Relaxed point defects in TiSc2Ta2Si4 (Pnma)

Each is one defect in a periodic cell, named by the atoms that it adds and removes. Nearby atoms may have rearranged, and its site needn't be the most stable one. Unless it was free, the lattice is the bulk crystal's, which may come from another functional.

One Sc vacancy (Sc15Si32Ta16Ti8), relaxed in r2SCAN:
71
Lattice="-6.668 0 6.8217 0 0 13.6434 0 13.0739 27.2868" pbc="T T T"
Sc -0.018 1.245 4.596
Si -5.6 0.527 7.014
Ta -1.131 1.635 8.015
Ta -4.416 1.635 9.009
Si -2.141 0.538 10.079
Ti -2.256 3.263 10.173
Sc -0.029 5.301 11.405
Sc -3.353 1.25 12.475
Si -1.354 3.223 12.713
Ti -5.593 3.263 13.705
Si -5.571 0.52 13.877
Si -3.082 3.276 14.423
Ta -1.095 1.644 14.87
Ta -1.094 4.898 14.857
Ta -4.423 1.634 15.872
Ta -4.442 4.899 15.855
Si -6.435 3.224 16.296
Si -2.206 0.499 16.838
Si -2.232 6.022 16.837
Ti -2.264 3.269 16.994
Si -4.741 3.27 17.967
Sc -0.022 5.284 18.229
Sc -3.369 1.238 19.274
Sc -3.364 5.29 19.284
Si -1.381 3.269 19.544
Si -1.109 7.045 20.251
Ti -5.602 3.27 20.531
Si -5.566 6.036 20.686
Si -3.088 3.284 21.238
Sc -3.315 7.79 21.641
Ta -1.08 4.895 21.683
Ta -4.431 4.906 22.662
Si -1.961 9.806 22.955
Si -6.409 3.266 23.1
Si -2.235 6.026 23.65
Si -4.441 7.058 24.094
Si -0.263 9.814 24.657
Si -4.705 3.264 24.793
Ta -2.238 8.17 25.083
Sc -3.348 5.28 26.111
Ta -5.581 8.17 26.081
Si -3.591 9.793 26.509
Si -1.111 7.054 27.073
Ti -1.081 9.808 27.23
Si -5.561 6.015 27.5
Si -5.297 9.814 28.206
Sc -3.283 11.819 28.439
Sc -3.315 7.787 28.464
Sc -6.646 7.788 29.519
Si -1.955 9.797 29.78
Ti -4.411 9.798 30.748
Si -4.442 7.058 30.911
Si -4.36 12.505 30.888
Si -0.244 9.799 31.478
Ta -2.245 8.174 31.914
Ta -2.216 11.425 31.91
Ta -5.582 8.182 32.895
Ta -5.574 11.458 32.88
Si -3.591 9.816 33.326
Si -1.099 12.546 33.898
Ti -1.078 9.804 34.054
Si -5.302 9.821 35.017
Sc -3.309 11.84 35.292
Sc -6.644 7.789 36.341
Sc -6.651 11.827 36.344
Ti -4.41 9.806 37.573
Si -4.428 12.571 37.73
Ta -2.269 11.424 38.734
Ta -5.569 11.442 39.716
Si -1.104 12.597 40.664
Sc -6.638 11.86 43.199

One Ti vacancy (Sc16Si32Ta16Ti7), relaxed in r2SCAN:
71
Lattice="-6.668 0 6.8217 0 0 13.6434 0 13.0739 27.2868" pbc="T T T"
Sc -0.017 1.249 4.608
Si -5.549 0.44 7.076
Ta -1.076 1.643 8.027
Ta -4.458 1.664 9.01
Si -2.25 0.535 10.003
Ti -2.235 3.268 10.197
Sc -0.02 1.235 11.401
Sc -0.02 5.302 11.401
Sc -3.342 1.257 12.469
Si -1.346 3.268 12.761
Ti -5.593 3.268 13.704
Si -5.552 0.514 13.861
Si -3.075 3.268 14.423
Ta -1.027 1.668 14.855
Ta -1.027 4.869 14.855
Ta -4.415 1.637 15.843
Ta -4.415 4.9 15.843
Si -6.409 3.268 16.279
Si -2.214 0.527 16.83
Si -2.214 6.01 16.83
Ti -2.256 3.268 16.996
Si -4.706 3.268 17.943
Sc -0.017 5.288 18.251
Sc -3.363 1.239 19.279
Sc -3.363 5.298 19.279
Si -1.397 3.268 19.552
Si -1.11 7.051 20.246
Si -5.549 6.097 20.719
Si -3.088 3.268 21.257
Sc -3.316 7.793 21.638
Ta -1.076 4.894 21.671
Ta -4.458 4.873 22.654
Si -1.967 9.805 22.958
Si -6.417 3.268 23.157
Si -2.25 6.002 23.646
Si -4.447 7.043 24.086
Si -0.265 9.805 24.65
Si -4.69 3.268 24.82
Ta -2.242 8.162 25.084
Sc -3.342 5.28 26.112
Ta -5.579 8.169 26.071
Si -3.593 9.805 26.491
Si -1.105 7.048 27.073
Ti -1.088 9.805 27.225
Si -5.552 6.023 27.505
Si -5.298 9.805 28.193
Sc -3.306 7.787 28.456
Sc -3.306 11.824 28.456
Sc -6.643 7.79 29.514
Si -1.972 9.805 29.778
Ti -4.417 9.805 30.75
Si -4.435 7.063 30.903
Si -4.435 12.548 30.903
Si -0.259 9.805 31.48
Ta -2.245 8.172 31.902
Ta -2.245 11.439 31.902
Ta -5.585 8.176 32.886
Ta -5.585 11.435 32.886
Si -3.593 9.805 33.32
Si -1.11 12.56 33.889
Ti -1.083 9.805 34.048
Si -5.305 9.805 35.017
Sc -3.316 11.818 35.282
Sc -6.661 7.812 36.347
Sc -6.661 11.799 36.347
Ti -4.421 9.805 37.563
Si -4.447 12.568 37.729
Ta -2.242 11.448 38.728
Ta -5.579 11.442 39.714
Si -1.105 12.563 40.717
Sc -6.643 11.82 43.157

One Ta vacancy (Sc16Si32Ta15Ti8), relaxed in r2SCAN:
71
Lattice="-6.668 0 6.8217 0 0 13.6434 0 13.0739 27.2868" pbc="T T T"
Sc -0.029 1.244 4.595
Si -5.563 0.521 7.043
Ta -1.092 1.638 8.035
Ta -4.421 1.633 9.03
Si -2.229 0.515 10.026
Ti -2.257 3.275 10.178
Sc -0.017 1.25 11.411
Sc -0.022 5.286 11.4
Sc -3.351 1.243 12.476
Si -1.366 3.26 12.731
Ti -5.595 3.262 13.694
Si -5.56 0.505 13.863
Si -3.081 3.273 14.428
Ta -1.095 1.634 14.859
Ta -1.086 4.897 14.856
Ta -4.421 1.635 15.843
Ta -4.462 4.931 15.792
Si -6.413 3.271 16.269
Si -2.228 0.513 16.846
Si -2.24 6.018 16.827
Ti -2.258 3.263 16.994
Si -4.704 3.28 17.961
Sc -0.043 5.255 18.232
Sc -3.355 1.256 19.291
Sc -3.355 5.279 19.295
Si -1.379 3.259 19.55
Si -1.095 7.071 20.21
Ti -5.588 3.274 20.525
Si -5.56 6.019 20.69
Si -3.081 3.289 21.271
Sc -3.298 7.776 21.644
Ta -1.067 4.911 21.661
Ta -4.465 4.926 22.717
Si -1.959 9.827 22.956
Si -6.421 3.258 23.106
Si -2.242 6.013 23.644
Si -4.405 7.114 24.179
Si -0.24 9.823 24.651
Si -4.707 3.249 24.796
Ta -2.194 8.18 25.054
Sc -3.34 5.261 26.095
Si -3.631 9.745 26.467
Si -1.116 7.039 27.056
Ti -1.093 9.801 27.242
Si -5.57 6.037 27.412
Si -5.301 9.804 28.216
Sc -3.295 7.803 28.497
Sc -3.313 11.81 28.462
Sc -6.658 7.776 29.542
Si -1.928 9.808 29.806
Ti -4.404 9.797 30.75
Si -4.462 7.027 30.927
Si -4.418 12.554 30.926
Si -0.199 9.65 31.558
Ta -2.31 8.163 31.911
Ta -2.222 11.418 31.913
Ta -5.577 8.176 32.901
Ta -5.578 11.44 32.903
Si -3.589 9.816 33.34
Si -1.102 12.554 33.895
Ti -1.079 9.789 34.037
Si -5.3 9.812 35.029
Sc -3.317 11.842 35.285
Sc -6.631 7.775 36.3
Sc -6.649 11.813 36.362
Ti -4.412 9.783 37.583
Si -4.443 12.55 37.746
Ta -2.251 11.429 38.747
Ta -5.585 11.394 39.727
Si -1.101 12.55 40.728
Sc -6.634 11.84 43.173

One Si vacancy (Sc16Si31Ta16Ti8, net moment 1.2 μB), relaxed in r2SCAN:
71
Lattice="-6.668 0 6.8217 0 0 13.6434 0 13.0739 27.2868" pbc="T T T"
Sc -0.023 1.226 4.591
Si -5.565 0.521 7.045
Ta -1.086 1.637 8.043
Ta -4.405 1.665 8.966
Si -2.253 0.55 10.039
Ti -2.286 3.268 10.165
Sc -0.022 1.25 11.414
Sc -0.022 5.287 11.414
Sc -3.306 1.198 12.532
Si -1.392 3.268 12.729
Ti -5.574 3.268 13.719
Si -5.558 0.525 13.861
Si -3.079 3.268 14.401
Ta -1.08 1.652 14.869
Ta -1.08 4.885 14.869
Ta -4.414 1.641 15.849
Ta -4.414 4.896 15.849
Si -6.414 3.268 16.282
Si -2.222 0.518 16.84
Si -2.222 6.019 16.84
Ti -2.233 3.268 17.003
Si -4.699 3.268 17.97
Sc -0.023 5.31 18.234
Sc -3.342 1.247 19.29
Sc -3.342 5.29 19.29
Si -1.333 3.268 19.533
Si -1.103 7.056 20.254
Ti -5.584 3.268 20.494
Si -5.565 6.016 20.689
Si -3.046 3.268 21.227
Ta -1.086 4.9 21.686
Sc -3.312 7.776 21.657
Ta -4.405 4.872 22.609
Si -1.973 9.805 22.964
Si -6.343 3.268 23.139
Si -2.253 5.987 23.682
Si -4.452 7.005 24.102
Si -0.268 9.805 24.666
Ta -2.257 8.168 25.09
Ta -5.57 8.169 26.075
Sc -3.306 5.339 26.176
Si -3.589 9.805 26.51
Si -1.11 7.055 27.08
Ti -1.081 9.805 27.241
Si -5.558 6.012 27.504
Si -5.3 9.805 28.21
Sc -3.312 7.798 28.477
Sc -3.312 11.813 28.477
Sc -6.65 7.783 29.527
Si -1.969 9.805 29.792
Ti -4.421 9.805 30.762
Si -4.445 7.053 30.921
Si -4.445 12.558 30.921
Si -0.259 9.805 31.49
Ta -2.247 8.172 31.917
Ta -2.247 11.438 31.917
Ta -5.58 8.175 32.903
Ta -5.58 11.436 32.903
Si -3.592 9.805 33.336
Si -1.103 12.555 33.897
Ti -1.079 9.805 34.056
Si -5.297 9.805 35.032
Sc -3.312 11.835 35.3
Sc -6.647 7.796 36.348
Sc -6.647 11.815 36.348
Ti -4.42 9.805 37.588
Si -4.452 12.606 37.745
Ta -2.257 11.443 38.734
Ta -5.57 11.442 39.719
Si -1.11 12.556 40.723
Sc -6.65 11.828 43.17
